Relaxed surfaces of Ba3BiAs4 (Immm)

Miller indices refer to the conventional cell with roughly a = 4.9 Å, b = 6.6 Å, c = 17.2 Å. A slab's termination, or an adsorbate's site, needn't be the most stable one. Unless it was free, the lattice is the bulk crystal's, which may come from another functional.

A (011) slab (24 As, 18 Ba and 6 Bi atoms), relaxed in r2SCAN+rVV10:
48
Lattice="9.4376 0 0 -2.4718 9.3382 0 0 0 33.9343" pbc="T T F"
Bi 7.772 2.185 8.499
As 0.857 3.667 9.083
Ba 4.166 3.939 9.084
As 0.86 6.132 9.052
Ba 3.106 8.463 9.223
As 5.268 6.539 10.504
As 6.14 2.062 10.689
As 0.546 7.572 11.072
Ba 6.941 9.333 11.085
As 1.794 2.864 11.161
Ba 8.002 4.761 11.237
Ba 2.74 5.72 12.711
Ba 3.889 0.963 12.82
As 7.203 1.784 12.877
As 5.884 6.66 12.871
Bi 0.491 2.686 14.039
Bi -0.721 7.266 14.042
As 3.137 3.305 15.058
Ba 6.358 4.197 15.052
As 1.928 7.956 15.081
Ba 5.137 8.853 15.128
As 8.62 2.317 16.575
As 7.397 6.945 16.595
Ba 2.214 0.586 16.967
Ba 0.978 5.255 16.967
As 3.996 3.565 17.339
As 2.773 8.193 17.36
Ba 6.256 1.657 18.807
As 0.028 2.554 18.853
Ba 5.035 6.313 18.882
As -1.182 7.205 18.877
Bi 2.676 3.244 19.893
Bi 1.465 7.824 19.896
Ba 0.538 0.209 21.114
As 5.509 3.85 21.063
As 4.19 8.726 21.057
Ba -0.784 4.79 21.224
Ba 3.391 5.749 22.698
Ba 4.452 1.177 22.849
As 0.162 7.646 22.774
As 1.41 2.938 22.862
As 5.253 8.448 23.245
As 6.125 3.971 23.43
Ba 8.287 2.047 24.712
As 1.095 4.378 24.883
Ba 7.227 6.571 24.851
As 1.099 6.843 24.852
Bi 3.621 8.325 25.435

A (011) slab (24 As, 18 Ba and 6 Bi atoms), relaxed in r2SCAN+rVV10 with the first 22 atoms held:
48
Lattice="9.4376 0 0 -2.4718 9.3382 0 0 0 32.8266" pbc="T T F"
Ba 4.028 1.066 12.8
As 7.264 1.923 12.837
Ba 2.792 5.735 12.8
As 6.028 6.592 12.837
Bi 0.489 2.628 13.945
Bi -0.747 7.297 13.945
As 3.151 3.332 15.052
Ba 6.388 4.189 15.089
As 1.915 8.001 15.052
Ba 5.152 8.858 15.089
As 8.642 2.287 16.599
As 7.406 6.957 16.599
Ba 2.214 0.586 16.967
Ba 0.978 5.255 16.967
As 3.987 3.554 17.335
As 2.751 8.223 17.335
Ba 6.241 1.652 18.845
Ba 5.005 6.321 18.845
As 0.04 2.509 18.882
As -1.196 7.178 18.882
Bi 2.703 3.213 19.99
Bi 1.467 7.883 19.99
Bi 7.925 2.149 8.309
Bi 6.759 6.783 8.301
Ba 4.39 3.717 8.877
As 0.814 3.764 8.953
As 0.1 6.418 8.962
Ba 2.982 8.271 9.009
As 6.323 1.739 10.492
As 5.163 6.346 10.488
Ba -0.002 0.021 10.991
As 1.822 3.026 11.036
As 0.566 7.585 11.075
Ba 8.048 4.625 11.245
As 5.448 3.917 21.084
As 4.229 8.705 21.1
Ba 0.471 0.051 21.173
Ba -0.773 4.796 21.226
As 1.487 2.673 22.682
Ba 3.326 5.967 22.743
Ba 4.521 1.211 22.846
As 0.268 7.485 22.892
As 6.057 4.179 23.419
As 4.889 8.917 23.456
Ba 8.432 2.48 24.646
As 0.39 5.714 24.739
Ba 7.007 6.929 24.691
As 1.947 3.878 24.756

A (010) slab (32 As, 24 Ba and 8 Bi atoms), relaxed in r2SCAN+rVV10:
64
Lattice="9.6598 0 0 0 17.0634 0 0 0 27.9369" pbc="T T F"
As 0.824 6.1 7.941
As 5.767 10.959 7.889
As 3.026 5.149 8.377
As 7.933 11.878 8.482
Ba 0.472 3.094 9.18
Ba 7.16 8.432 9.236
Ba 2.42 8.577 9.173
Ba 5.393 13.936 9.173
Ba 5.032 2.909 9.326
Ba 0.32 14.084 9.345
Bi 7.056 0.031 9.75
Bi 2.24 17.017 9.764
As 4.666 6.216 10.007
As 9.623 10.717 10.007
As 9.411 6.155 10.138
As 4.683 10.874 10.089
As 7.857 2.246 11.211
As 3.104 14.756 11.172
As 2.869 2.12 11.377
As 7.791 14.96 11.351
Bi 9.58 8.554 12.137
Ba 7.242 11.757 12.131
Ba 2.273 5.298 12.161
Ba 7.108 5.334 12.213
Bi 4.739 8.415 12.229
Ba 2.41 11.655 12.211
Ba 0.102 0.062 12.789
Ba 4.869 16.989 12.777
As 7.063 2.239 13.516
As 2.345 14.729 13.477
As 2.284 2.3 13.713
As 7.236 14.827 13.706
As 4.64 6.269 14.113
As 4.888 10.651 14.227
As 9.633 10.717 14.18
As 9.462 6.377 14.299
Ba 2.407 8.559 15.305
Ba 7.162 8.581 15.289
Ba 9.404 3.238 15.588
Ba 4.838 13.813 15.582
Ba 4.792 3.294 15.689
Ba 0.091 13.878 15.72
Bi 2.498 0.037 15.77
Bi 7.339 16.946 15.754
As 4.913 6.581 16.519
As 9.496 10.723 16.59
As 0.38 6.3 16.669
As 4.535 10.747 16.711
As 2.134 2.391 17.536
As 2.72 14.745 17.739
As 7.334 14.843 17.844
As 7.116 2.366 17.925
Bi 9.527 8.498 18.268
Ba 7.225 5.735 18.528
Ba 0.007 0.15 18.635
Bi 4.687 8.766 18.62
Ba 7.077 11.463 18.628
Ba 4.915 17.018 18.638
Ba 2.766 5.474 18.668
Ba 2.126 11.639 18.72
As 9.119 13.717 19.291
As 5.378 3.377 19.447
As 3.16 2.379 19.739
As 1.569 14.722 19.888

A (012) slab (32 As, 24 Ba and 8 Bi atoms), relaxed in r2SCAN+rVV10:
64
Lattice="9.6598 0 0 0 21.4078 0 0 0 24.7782" pbc="T T F"
Ba 2.457 12.336 7.888
Ba 7.237 12.348 7.892
As 0.026 19.035 8.304
As 4.832 19.002 8.329
As 7.052 3.033 8.35
As 2.608 3.052 8.355
As 3.67 9.339 8.412
As 6.07 9.338 8.424
Bi 6.707 5.588 8.547
Bi 2.859 5.608 8.699
As 0.017 14.188 8.714
As 4.847 14.221 8.694
Ba 2.424 16.65 8.736
Ba 7.263 16.663 8.764
Ba 2.469 21.193 8.968
Ba 7.216 21.185 8.971
Ba 0.012 3.319 10.279
As 2.535 10.205 10.332
As 7.184 10.215 10.344
Ba 4.828 3.232 10.682
As 0.023 15.468 10.807
As 4.827 15.492 10.794
Bi 0.067 18.571 10.948
Bi 4.797 18.523 10.98
Ba 0.044 7.808 11.182
As 0.04 0.07 11.274
As 7.325 5.418 11.304
Ba 4.824 7.751 11.274
As 4.817 0.01 11.4
As 2.354 5.308 11.494
Ba 0.029 12.254 11.602
Ba 4.849 12.315 11.627
Ba 2.423 16.021 13.118
Ba 7.26 15.958 13.092
As 0.095 1.557 13.223
As 7.294 6.856 13.318
As 4.784 1.447 13.415
As 2.41 6.794 13.444
Ba 7.285 20.523 13.445
Ba 2.405 20.465 13.534
Bi 7.314 9.751 13.737
Bi 2.385 9.703 13.77
As 2.427 12.805 13.914
As 7.284 12.78 13.925
Ba 7.281 3.633 14.037
Ba 2.438 3.546 14.438
As 4.92 18.056 14.375
As 9.57 18.069 14.387
Ba 4.894 7.088 15.747
Ba 9.642 7.079 15.75
Bi 9.253 1.256 16.019
Ba 0.028 11.623 15.985
Ba 4.849 11.609 15.955
As 2.437 14.085 16.007
As 7.267 14.052 16.024
Bi 5.403 1.28 16.17
As 6.032 18.937 16.292
As 8.432 18.931 16.308
As 5.055 3.834 16.368
As 9.503 3.811 16.364
As 2.426 9.237 16.414
As 7.279 9.271 16.388
Ba 4.877 15.923 16.829
Ba 9.657 15.937 16.829

A (001) slab (8 As, 6 Ba and 2 Bi atoms), relaxed in r2SCAN+rVV10:
16
Lattice="4.8299 0 0 0 6.464 0 0 0 30.7937" pbc="T T F"
Ba 2.415 0 8.1
As 0 2.016 8.899
As 0 4.448 8.899
Bi 0 0 11.117
Ba 2.415 3.232 11.153
As 0 2.016 13.321
As 0 4.448 13.321
Ba 2.415 0 14.347
Ba 0 3.232 16.447
As 2.415 1.216 17.473
As 2.415 5.248 17.473
Ba 0 0 19.641
Bi 2.415 3.232 19.676
As 2.415 1.216 21.895
As 2.415 5.248 21.895
Ba 0 3.232 22.694

A (112) slab (12 As, 9 Ba and 3 Bi atoms), relaxed in r2SCAN+rVV10:
24
Lattice="8.0691 0 0 -1.1435 9.368 0 0 0 25.8984" pbc="T T F"
As 5.593 1.493 8.321
Ba 2.603 2.242 8.915
As 7.655 1.02 9.357
As 1.724 5.428 9.486
Bi 0.138 7.89 9.524
Ba 4.004 7.91 9.632
Ba 6.737 4.136 9.861
As 3.598 4.713 10.888
As 2.637 0.002 11.422
Ba 7.7 0.499 12.615
As 3.462 8.601 12.763
Ba 1.144 6.172 12.949
Bi 5.178 6.172 12.949
As 6.894 3.743 13.136
Ba 3.8 2.477 13.283
As 0.794 2.974 14.476
As 6.758 7.631 15.011
Ba 3.619 8.208 16.037
Ba 6.352 4.434 16.266
Bi 2.149 4.454 16.374
As 0.563 6.916 16.412
As 3.845 1.956 16.541
Ba 0.828 0.734 16.983
As 5.906 1.483 17.577
